Relaxed crystal structures

Ho4GaSbS9 (Aea2), relaxed in HSE06:
{"group": "Aea2", "cell": {"a": 13.424, "b": 13.771, "c": 14.06}, "sites": [["Ho", "8b", 0.0993, 0.1714, 0], ["Ho", "8b", 0.1042, 0.1091, 0.4548], ["Ho", "8b", 0.1875, 0.1656, 0.7198], ["Ho", "8b", 0.189, 0.3901, 0.4927], ["Ga", "8b", 0.0901, 0.394, 0.2277], ["Sb", "8b", 0.1136, 0.4191, 0.7652], ["S", "4a", 0, 0, 0.0084], ["S", "4a", 0, 0, 0.6341], ["S", "8b", 0.0158, 0.194, 0.8196], ["S", "8b", 0.0698, 0.2545, 0.5752], ["S", "8b", 0.0822, 0.0937, 0.2592], ["S", "8b", 0.0994, 0.4093, 0.938], ["S", "8b", 0.189, 0.2996, 0.1323], ["S", "8b", 0.1973, 0.4862, 0.3169], ["S", "8b", 0.2441, 0.2321, 0.3882], ["S", "8b", 0.2459, 0.0579, 0.0721]]}

HoGa2 (P6/mmm), relaxed in HSE06:
{"group": "P6/mmm", "cell": {"a": 4.182, "c": 4.091}, "sites": [["Ho", "1a", 0, 0, 0], ["Ga", "2d", "1/3", "2/3", 0.5]]}

HoS (Fm-3m), relaxed in HSE06:
{"group": "Fm-3m", "cell": {"a": 5.46}, "sites": [["Ho", "4a", 0, 0, 0], ["S", "4b", 0.5, 0.5, 0.5]]}

HoGa3 (Pm-3m), relaxed in HSE06:
{"group": "Pm-3m", "cell": {"a": 4.233}, "sites": [["Ho", "1a", 0, 0, 0], ["Ga", "3c", 0, 0.5, 0.5]]}

Ho8Ga15Sb (P-6m2), relaxed in HSE06:
{"group": "P-6m2", "cell": {"a": 8.415, "c": 8.185}, "sites": [["Sb", "1a", 0, 0, 0], ["Ga", "3j", 0.5034, 0.4966, 0], ["Ga", "1e", "2/3", "1/3", 0], ["Ga", "3j", 0.1781, 0.8219, 0], ["Ga", "1b", 0, 0, 0.5], ["Ga", "3k", 0.5002, 0.4998, 0.5], ["Ga", "1f", "2/3", "1/3", 0.5], ["Ga", "3k", 0.166, 0.834, 0.5], ["Ho", "2h", "1/3", "2/3", 0.2557], ["Ho", "6n", 0.8315, 0.1685, 0.2523]]}

Ho16Ga31Sb (Cm), relaxed in HSE06:
{"group": "Im", "cell": {"a": 14.468, "b": 8.355, "c": 16.527, "beta": 89.98}, "sites": [["Sb", "2a", -0.001, 0, 0.0073], ["Ga", "2a", 0.1782, 0, 0.9859], ["Ga", "2a", 0.4997, 0, 0.0066], ["Ga", "2a", 0.666, 0, 0.9908], ["Ga", "2a", -0.0002, 0, 0.51], ["Ga", "2a", 0.1658, 0, 0.4898], ["Ga", "2a", 0.5031, 0, 0.5176], ["Ga", "2a", 0.6672, 0, 0.4895], ["Ga", "4b", 0.2513, 0.2537, 0.012], ["Ga", "4b", 0.4171, 0.2504, 0.9917], ["Ga", "4b", 0.7475, 0.2495, 0.0112], ["Ga", "4b", 0.9109, 0.2691, 0.9835], ["Ga", "2a", -0.0006, 0, 0.2446], ["Ga", "2a", 0.1658, 0, 0.2522], ["Ga", "2a", 0.5002, 0, 0.2416], ["Ga", "2a", 0.6663, 0, 0.2589], ["Ga", "2a", 0.0001, 0, 0.7476], ["Ga", "2a", 0.1669, 0, 0.7568], ["Ga", "2a", 0.5005, 0, 0.745], ["Ga", "2a", 0.6667, 0, 0.7575], ["Ga", "4b", 0.2502, 0.251, 0.2443], ["Ga", "4b", 0.4169, 0.2497, 0.2572], ["Ga", "4b", 0.7492, 0.2497, 0.2442], ["Ga", "4b", 0.9166, 0.2495, 0.2533], ["Ho", "2a", 0.3336, 0, 0.1251], ["Ho", "2a", 0.829, 0, 0.1267], ["Ho", "2a", 0.3279, 0, 0.3705], ["Ho", "2a", 0.8349, 0, 0.3753], ["Ho", "2a", 0.332, 0, 0.6254], ["Ho", "2a", 0.8345, 0, 0.6264], ["Ho", "2a", 0.3374, 0, 0.8728], ["Ho", "2a", 0.8319, 0, 0.8754], ["Ho", "4b", 0.0865, 0.2532, 0.127], ["Ho", "4b", 0.5823, 0.2508, 0.1259], ["Ho", "4b", 0.0825, 0.2492, 0.375], ["Ho", "4b", 0.5842, 0.2502, 0.3753]]}

Ho15Ga29Sb (Cm), relaxed in HSE06:
{"group": "Cm", "cell": {"a": 10.92, "b": 12.604, "c": 14.223, "beta": 107.36}, "sites": [["Sb", "2a", 0.9973, 0, 0.0022], ["Ga", "4b", 0.9991, 0.336, 0.0046], ["Ga", "2a", 0.7976, 0, 0.2046], ["Ga", "4b", 0.7982, 0.33, 0.2045], ["Ga", "2a", 0.6008, 0, 0.3995], ["Ga", "4b", 0.6, 0.3334, 0.4], ["Ga", "2a", 0.4006, 0, 0.5962], ["Ga", "4b", 0.4008, 0.3334, 0.5972], ["Ga", "2a", 0.1999, 0, 0.7978], ["Ga", "4b", 0.1959, 0.3337, 0.7964], ["Ga", "2a", 0.2191, 0, 0.1376], ["Ga", "4b", 0.2067, 0.3348, 0.1284], ["Ga", "2a", 0.0033, 0, 0.3304], ["Ga", "4b", 0.0016, 0.3337, 0.3332], ["Ga", "2a", 0.7978, 0, 0.5343], ["Ga", "4b", 0.7982, 0.333, 0.534], ["Ga", "2a", 0.5963, 0, 0.7323], ["Ga", "4b", 0.5958, 0.3342, 0.7348], ["Ga", "2a", 0.3986, 0, 0.9312], ["Ga", "4b", 0.3965, 0.3217, 0.924], ["Ho", "2a", 0.3006, 0, 0.3674], ["Ho", "4b", 0.3007, 0.334, 0.3669], ["Ho", "2a", 0.0994, 0, 0.5659], ["Ho", "4b", 0.0992, 0.3328, 0.5657], ["Ho", "2a", 0.8963, 0, 0.7634], ["Ho", "4b", 0.8977, 0.3355, 0.7638], ["Ho", "2a", 0.6948, 0, 0.9634], ["Ho", "4b", 0.7001, 0.3319, 0.9667], ["Ho", "2a", 0.5045, 0, 0.1682], ["Ho", "4b", 0.5029, 0.3299, 0.1687]]}

Ho21Ga40Sb2 (P-1), relaxed in HSE06:
{"group": "P-1", "cell": {"a": 8.346, "b": 8.391, "c": 18.978, "alpha": 88.73, "beta": 88.64, "gamma": 98.56}, "sites": [["Sb", "2i", 0.08, 0.744, 0.9587], ["Ga", "2i", 0.7314, 0.0681, 0.9581], ["Ga", "2i", 0.4101, 0.411, 0.9616], ["Ga", "2i", 0.13, 0.112, 0.1119], ["Ga", "2i", 0.7779, 0.4677, 0.1126], ["Ga", "2i", 0.4668, 0.7951, 0.1026], ["Ga", "2i", 0.3759, 0.0412, 0.8106], ["Ga", "2i", 0.7046, 0.7042, 0.8118], ["Ga", "2i", 0.0308, 0.3643, 0.8159], ["Ga", "2i", 0.5185, 0.1854, 0.2421], ["Ga", "2i", 0.8489, 0.848, 0.243], ["Ga", "2i", 0.1785, 0.5131, 0.2447], ["Ga", "2i", 0.2384, 0.9054, 0.3811], ["Ga", "2i", 0.5715, 0.5708, 0.382], ["Ga", "2i", 0.9025, 0.2357, 0.3823], ["Ga", "2i", 0.6693, 0.3353, 0.6637], ["Ga", "2i", 0.9999, 0.9989, 0.6658], ["Ga", "2i", 0.3343, 0.6669, 0.6647], ["Ga", "2i", 0.9468, 0.6128, 0.5264], ["Ga", "2i", 0.2821, 0.2818, 0.5248], ["Ga", "2i", 0.6191, 0.9523, 0.5231], ["Ho", "2i", 0.8518, 0.863, 0.0743], ["Ho", "2i", 0.2035, 0.525, 0.0774], ["Ho", "2i", 0.5256, 0.1962, 0.0731], ["Ho", "2i", 0.5641, 0.5781, 0.2183], ["Ho", "2i", 0.9053, 0.238, 0.2162], ["Ho", "2i", 0.2437, 0.8998, 0.2185], ["Ho", "2i", 0.2867, 0.2839, 0.358], ["Ho", "2i", 0.6176, 0.9518, 0.3579], ["Ho", "2i", 0.9512, 0.6199, 0.3587], ["Ho", "1b", 0, 0, 0.5], ["Ho", "2i", 0.3328, 0.667, 0.5007]]}

HoGa2 (Imma), relaxed in HSE06:
{"group": "Imma", "cell": {"a": 4.21, "b": 6.947, "c": 8.184}, "sites": [["Ho", "4e", 0, 0.25, 0.5617], ["Ga", "8h", 0, 0.0526, 0.1608]]}

Ho3Ga8 (Immm), relaxed in r2SCANh:
{"group": "Immm", "cell": {"a": 4.108, "b": 4.181, "c": 24.95}, "sites": [["Ho", "2a", 0, 0, 0], ["Ho", "4j", 0.5, 0, 0.3568], ["Ga", "4j", 0.5, 0, 0.0944], ["Ga", "4j", 0.5, 0, 0.1899], ["Ga", "4i", 0, 0, 0.2509], ["Ga", "4i", 0, 0, 0.4521]]}

Ho3Ga5 (Cmcm), relaxed in r2SCANh:
{"group": "Cmcm", "cell": {"a": 9.185, "b": 7.507, "c": 9.534}, "sites": [["Ho", "4c", 0, 0.6478, 0.25], ["Ho", "8e", 0.2008, 0, 0], ["Ga", "4c", 0, 0.0305, 0.25], ["Ga", "8f", 0, 0.3149, 0.4438], ["Ga", "8g", 0.2033, 0.2957, 0.25]]}

Ho2S3 (R-3c), relaxed in HSE06:
{"group": "R-3c", "cell": {"a": 6.848, "c": 18.369}, "sites": [["Ho", "12c", 0, 0, 0.3505], ["S", "18e", 0.3005, 0, 0.25]]}
